Relaxed structures from a DFT study of the reaction Ge2H6(g) → GeH3* + GeH3* (dissociative adsorption; the two halves go to facing atoms of two dimer rows) at whichever two nearby dimer atoms give the lowest path (bare Ge and bare Ge) on clean Ge(001)-2×1

They can include metastable forms and reference structures, such as a clean host or a free molecule. Learned potentials proposed many of the starting structures, and made any amorphous part.

A slab (Ge114H38), relaxed in r2SCAN+rVV10 with the first 64 atoms held:
152
Lattice="16.001 0 0 0 16.001 0 0 0 27.5" pbc="T T F"
H 2 0.829 6
H 6 0.829 6
H 10.001 0.829 6
H 14.001 0.829 6
H 2 3.171 6
H 6 3.171 6
H 10.001 3.171 6
H 14.001 3.171 6
H 2 4.829 6
H 6 4.829 6
H 10.001 4.829 6
H 14.001 4.829 6
H 2 7.171 6
H 6 7.171 6
H 10.001 7.171 6
H 14.001 7.171 6
H 2 8.83 6
H 6 8.83 6
H 10.001 8.83 6
H 14.001 8.83 6
H 2 11.172 6
H 6 11.172 6
H 10.001 11.172 6
H 14.001 11.172 6
H 2 12.83 6
H 6 12.83 6
H 10.001 12.83 6
H 14.001 12.83 6
H 2 15.172 6
H 6 15.172 6
H 10.001 15.172 6
H 14.001 15.172 6
Ge 2 2 7
Ge 6 2 7
Ge 10.001 2 7
Ge 14.001 2 7
Ge 2 6 7
Ge 6 6 7
Ge 10.001 6 7
Ge 14.001 6 7
Ge 2 10.001 7
Ge 6 10.001 7
Ge 10.001 10.001 7
Ge 14.001 10.001 7
Ge 2 14.001 7
Ge 6 14.001 7
Ge 10.001 14.001 7
Ge 14.001 14.001 7
Ge 0 2 8.414
Ge 4 2 8.414
Ge 8.001 2 8.414
Ge 12.001 2 8.414
Ge 0 6 8.414
Ge 4 6 8.414
Ge 8.001 6 8.414
Ge 12.001 6 8.414
Ge 0 10.001 8.414
Ge 4 10.001 8.414
Ge 8.001 10.001 8.414
Ge 12.001 10.001 8.414
Ge 0 14.001 8.414
Ge 4 14.001 8.414
Ge 8.001 14.001 8.414
Ge 12.001 14.001 8.414
Ge 4.05 0.003 9.816
Ge 7.98 0.002 9.818
Ge 15.98 0.001 9.823
Ge 4.02 4.002 9.832
Ge 7.946 4.001 9.831
Ge 12.012 3.996 9.827
Ge 15.938 4.001 9.823
Ge 4.053 7.997 9.819
Ge 7.98 8 9.822
Ge 12.049 8.006 9.834
Ge 15.979 8 9.826
Ge 4.015 12 9.823
Ge 7.96 12 9.823
Ge 12.038 12.002 9.813
Ge 15.942 12 9.824
Ge 12.057 15.998 9.826
Ge 2.024 0.003 11.142
Ge 10.014 0.006 11.144
Ge 1.968 4.003 11.146
Ge 2.027 7.998 11.145
Ge 1.973 11.998 11.148
Ge 10.003 11.99 11.131
Ge 9.976 4.009 11.162
Ge 10.005 7.991 11.162
Ge 6.018 0.019 11.31
Ge 14.027 0.001 11.331
Ge 5.981 4.015 11.342
Ge 13.971 4.005 11.327
Ge 6.018 7.976 11.317
Ge 14.025 7.998 11.332
Ge 5.986 11.992 11.313
Ge 13.98 11.996 11.336
Ge 1.999 2 12.533
Ge 10.011 1.995 12.547
Ge 1.999 6.001 12.54
Ge 2.001 9.998 12.539
Ge 10.072 10.016 12.53
Ge 2.001 14.004 12.529
Ge 10.077 13.989 12.502
Ge 9.977 5.995 12.553
Ge 5.957 14.009 12.743
Ge 5.996 2.004 12.792
Ge 14.003 2.004 12.788
Ge 6.029 6.006 12.828
Ge 13.978 5.998 12.792
Ge 5.974 9.987 12.758
Ge 13.987 9.992 12.797
Ge 14.007 14.005 12.791
Ge 8.079 9.857 14.049
Ge 8.062 14.04 14.044
Ge 3.909 1.876 14.129
Ge 11.924 1.893 14.14
Ge 0.086 2.13 14.129
Ge 8.079 2.17 14.141
Ge 0.071 5.867 14.121
Ge 8.135 5.941 14.15
Ge 3.919 6.135 14.133
Ge 11.9 6.17 14.137
Ge 11.911 9.847 14.143
Ge 3.914 9.859 14.138
Ge 0.079 10.126 14.12
Ge 0.092 13.872 14.125
Ge 3.906 14.136 14.131
Ge 11.919 14.111 14.12
Ge 0.987 0.001 14.917
Ge 9.086 0.089 14.922
Ge 3.012 4.008 14.915
Ge 11.007 4.031 14.904
Ge 0.97 7.994 14.907
Ge 3.022 11.996 14.911
Ge 8.942 11.95 14.893
Ge 11.414 11.989 15.271
Ge 8.881 7.95 15.386
Ge 3.382 0.007 15.747
Ge 0.621 4.003 15.739
Ge 8.629 4.037 15.727
Ge 0.63 11.995 15.733
Ge 11.457 15.993 15.737
Ge 3.358 7.993 15.752
Ge 11.426 8.007 15.806
H 6.126 8.304 17.143
Ge 7.628 8.253 17.44
Ge 11.734 12.001 17.676
H 13.229 12.003 17.977
H 8.03 9.591 18.066
H 11.095 10.757 18.282
H 11.095 13.245 18.285
H 7.887 7.141 18.454

A slab (Ge114H38), relaxed in r2SCAN+rVV10 with the first 64 atoms held:
152
Lattice="16.001 0 0 0 16.001 0 0 0 27.5" pbc="T T F"
H 2 0.829 6
H 6 0.829 6
H 10.001 0.829 6
H 14.001 0.829 6
H 2 3.171 6
H 6 3.171 6
H 10.001 3.171 6
H 14.001 3.171 6
H 2 4.829 6
H 6 4.829 6
H 10.001 4.829 6
H 14.001 4.829 6
H 2 7.171 6
H 6 7.171 6
H 10.001 7.171 6
H 14.001 7.171 6
H 2 8.83 6
H 6 8.83 6
H 10.001 8.83 6
H 14.001 8.83 6
H 2 11.172 6
H 6 11.172 6
H 10.001 11.172 6
H 14.001 11.172 6
H 2 12.83 6
H 6 12.83 6
H 10.001 12.83 6
H 14.001 12.83 6
H 2 15.172 6
H 6 15.172 6
H 10.001 15.172 6
H 14.001 15.172 6
Ge 2 2 7
Ge 6 2 7
Ge 10.001 2 7
Ge 14.001 2 7
Ge 2 6 7
Ge 6 6 7
Ge 10.001 6 7
Ge 14.001 6 7
Ge 2 10.001 7
Ge 6 10.001 7
Ge 10.001 10.001 7
Ge 14.001 10.001 7
Ge 2 14.001 7
Ge 6 14.001 7
Ge 10.001 14.001 7
Ge 14.001 14.001 7
Ge 0 2 8.414
Ge 4 2 8.414
Ge 8.001 2 8.414
Ge 12.001 2 8.414
Ge 0 6 8.414
Ge 4 6 8.414
Ge 8.001 6 8.414
Ge 12.001 6 8.414
Ge 0 10.001 8.414
Ge 4 10.001 8.414
Ge 8.001 10.001 8.414
Ge 12.001 10.001 8.414
Ge 0 14.001 8.414
Ge 4 14.001 8.414
Ge 8.001 14.001 8.414
Ge 12.001 14.001 8.414
Ge 4.05 0.003 9.816
Ge 7.979 0.002 9.817
Ge 15.981 0.001 9.822
Ge 4.02 4.002 9.832
Ge 7.945 4.001 9.831
Ge 12.012 3.996 9.827
Ge 15.938 4.001 9.823
Ge 4.054 7.997 9.819
Ge 7.981 8 9.823
Ge 12.05 8.006 9.834
Ge 15.98 8 9.826
Ge 4.015 12 9.823
Ge 7.96 12 9.823
Ge 12.039 12.002 9.813
Ge 15.942 12.001 9.824
Ge 12.057 15.998 9.826
Ge 2.025 0.003 11.143
Ge 10.014 0.004 11.143
Ge 1.969 4.004 11.145
Ge 2.028 7.998 11.144
Ge 1.973 11.998 11.148
Ge 10.004 11.986 11.131
Ge 9.975 4.007 11.161
Ge 10.006 7.989 11.162
Ge 6.018 0.021 11.31
Ge 14.028 0.001 11.331
Ge 5.981 4.018 11.343
Ge 13.971 4.005 11.327
Ge 6.019 7.976 11.318
Ge 14.026 7.999 11.332
Ge 5.986 11.992 11.314
Ge 13.981 11.996 11.335
Ge 2 2.001 12.533
Ge 10.013 1.993 12.547
Ge 2 6.002 12.541
Ge 2.001 9.997 12.538
Ge 10.072 10.013 12.532
Ge 2.002 14.003 12.529
Ge 10.077 13.986 12.5
Ge 9.979 5.992 12.553
Ge 5.957 14.01 12.743
Ge 5.996 2.006 12.792
Ge 14.005 2.004 12.787
Ge 6.029 6.006 12.827
Ge 13.979 5.998 12.792
Ge 5.975 9.987 12.759
Ge 13.988 9.993 12.795
Ge 14.008 14.006 12.789
Ge 8.063 14.045 14.044
Ge 3.91 1.879 14.129
Ge 11.926 1.896 14.139
Ge 0.087 2.131 14.129
Ge 8.08 2.175 14.14
Ge 0.072 5.868 14.121
Ge 8.135 5.947 14.147
Ge 3.92 6.138 14.133
Ge 11.902 6.173 14.137
Ge 11.913 9.849 14.143
Ge 3.914 9.858 14.138
Ge 8.08 9.859 14.051
Ge 0.079 10.126 14.12
Ge 0.093 13.872 14.124
Ge 3.906 14.137 14.132
Ge 11.92 14.113 14.117
Ge 0.987 0.002 14.916
Ge 9.088 0.094 14.92
Ge 3.012 4.011 14.916
Ge 11.01 4.034 14.902
Ge 0.971 7.995 14.908
Ge 3.022 11.996 14.91
Ge 8.946 11.955 14.889
Ge 11.418 11.992 15.27
Ge 8.882 7.952 15.388
Ge 3.381 0.009 15.747
Ge 0.621 4.004 15.739
Ge 8.63 4.042 15.722
Ge 0.63 11.995 15.732
Ge 11.46 15.996 15.734
Ge 3.359 7.994 15.754
Ge 11.428 8.011 15.805
H 6.14 8.21 17.178
Ge 7.646 8.211 17.458
Ge 11.767 12.009 17.67
H 13.267 12.054 17.944
H 8.011 9.557 18.09
H 11.176 10.746 18.286
H 11.105 13.234 18.294
H 7.959 7.102 18.458

A slab (Ge114H38), relaxed in r2SCAN+rVV10 with the first 64 atoms held:
152
Lattice="16.001 0 0 0 16.001 0 0 0 27.5" pbc="T T F"
H 2 0.829 6
H 6 0.829 6
H 10.001 0.829 6
H 14.001 0.829 6
H 2 3.171 6
H 6 3.171 6
H 10.001 3.171 6
H 14.001 3.171 6
H 2 4.829 6
H 6 4.829 6
H 10.001 4.829 6
H 14.001 4.829 6
H 2 7.171 6
H 6 7.171 6
H 10.001 7.171 6
H 14.001 7.171 6
H 2 8.83 6
H 6 8.83 6
H 10.001 8.83 6
H 14.001 8.83 6
H 2 11.172 6
H 6 11.172 6
H 10.001 11.172 6
H 14.001 11.172 6
H 2 12.83 6
H 6 12.83 6
H 10.001 12.83 6
H 14.001 12.83 6
H 2 15.172 6
H 6 15.172 6
H 10.001 15.172 6
H 14.001 15.172 6
Ge 2 2 7
Ge 6 2 7
Ge 10.001 2 7
Ge 14.001 2 7
Ge 2 6 7
Ge 6 6 7
Ge 10.001 6 7
Ge 14.001 6 7
Ge 2 10.001 7
Ge 6 10.001 7
Ge 10.001 10.001 7
Ge 14.001 10.001 7
Ge 2 14.001 7
Ge 6 14.001 7
Ge 10.001 14.001 7
Ge 14.001 14.001 7
Ge 0 2 8.414
Ge 4 2 8.414
Ge 8.001 2 8.414
Ge 12.001 2 8.414
Ge 0 6 8.414
Ge 4 6 8.414
Ge 8.001 6 8.414
Ge 12.001 6 8.414
Ge 0 10.001 8.414
Ge 4 10.001 8.414
Ge 8.001 10.001 8.414
Ge 12.001 10.001 8.414
Ge 0 14.001 8.414
Ge 4 14.001 8.414
Ge 8.001 14.001 8.414
Ge 12.001 14.001 8.414
Ge 4.064 0 9.823
Ge 7.989 0 9.827
Ge 12.062 0 9.825
Ge 15.986 0 9.827
Ge 4.016 4 9.827
Ge 7.939 3.999 9.824
Ge 12.013 3.997 9.82
Ge 15.942 3.999 9.822
Ge 4.066 8 9.826
Ge 7.979 8.001 9.822
Ge 12.05 8 9.82
Ge 15.99 8.001 9.825
Ge 4.016 12 9.826
Ge 7.938 12.003 9.824
Ge 12.014 12.004 9.819
Ge 15.942 12.002 9.822
Ge 2.033 -0.001 11.144
Ge 1.969 4 11.146
Ge 9.974 3.999 11.141
Ge 2.034 8.002 11.148
Ge 10.021 8.001 11.142
Ge 1.97 11.999 11.146
Ge 9.975 12.003 11.14
Ge 10.034 0.001 11.152
Ge 6.03 0 11.331
Ge 14.026 0 11.334
Ge 5.973 4.007 11.334
Ge 13.971 3.993 11.32
Ge 6.029 8.001 11.337
Ge 14.021 8.001 11.316
Ge 5.972 11.995 11.335
Ge 13.971 12.009 11.32
Ge 1.997 1.999 12.537
Ge 9.994 2.003 12.54
Ge 1.998 6 12.538
Ge 9.956 5.994 12.507
Ge 1.999 10.001 12.54
Ge 9.957 10.009 12.509
Ge 1.997 14 12.533
Ge 9.993 13.998 12.537
Ge 5.996 2.002 12.789
Ge 13.996 2.002 12.795
Ge 6.014 6 12.805
Ge 14.012 5.998 12.771
Ge 6.013 10.001 12.804
Ge 14.014 10.004 12.769
Ge 5.994 14 12.791
Ge 13.998 13.999 12.796
Ge 3.911 1.872 14.131
Ge 11.909 1.86 14.138
Ge 0.083 2.129 14.132
Ge 8.078 2.129 14.133
Ge 0.083 5.869 14.134
Ge 8.118 5.914 14.118
Ge 11.895 6.029 14.054
Ge 3.917 6.132 14.13
Ge 3.918 9.87 14.133
Ge 11.898 9.973 14.056
Ge 0.083 10.132 14.133
Ge 8.116 10.088 14.118
Ge 0.086 13.869 14.129
Ge 8.079 13.871 14.131
Ge 3.908 14.13 14.13
Ge 11.908 14.142 14.135
Ge 0.982 0 14.917
Ge 8.978 0 14.922
Ge 3.014 4.003 14.916
Ge 10.952 3.956 14.934
Ge 0.978 8 14.919
Ge 3.011 11.998 14.916
Ge 10.953 12.045 14.934
Ge 8.668 8.001 15.308
Ge 11.173 8.001 15.335
Ge 3.373 0 15.745
Ge 0.62 3.998 15.747
Ge 8.574 4.02 15.731
Ge 3.37 8 15.746
Ge 0.62 12.003 15.748
Ge 8.572 11.981 15.732
Ge 11.371 -0.001 15.751
H 13.708 7.903 17.386
Ge 12.189 7.994 17.529
Ge 7.995 8 17.634
H 6.472 8.018 17.747
H 8.53 6.751 18.329
H 11.698 6.787 18.323
H 8.559 9.234 18.336
H 11.842 9.275 18.284
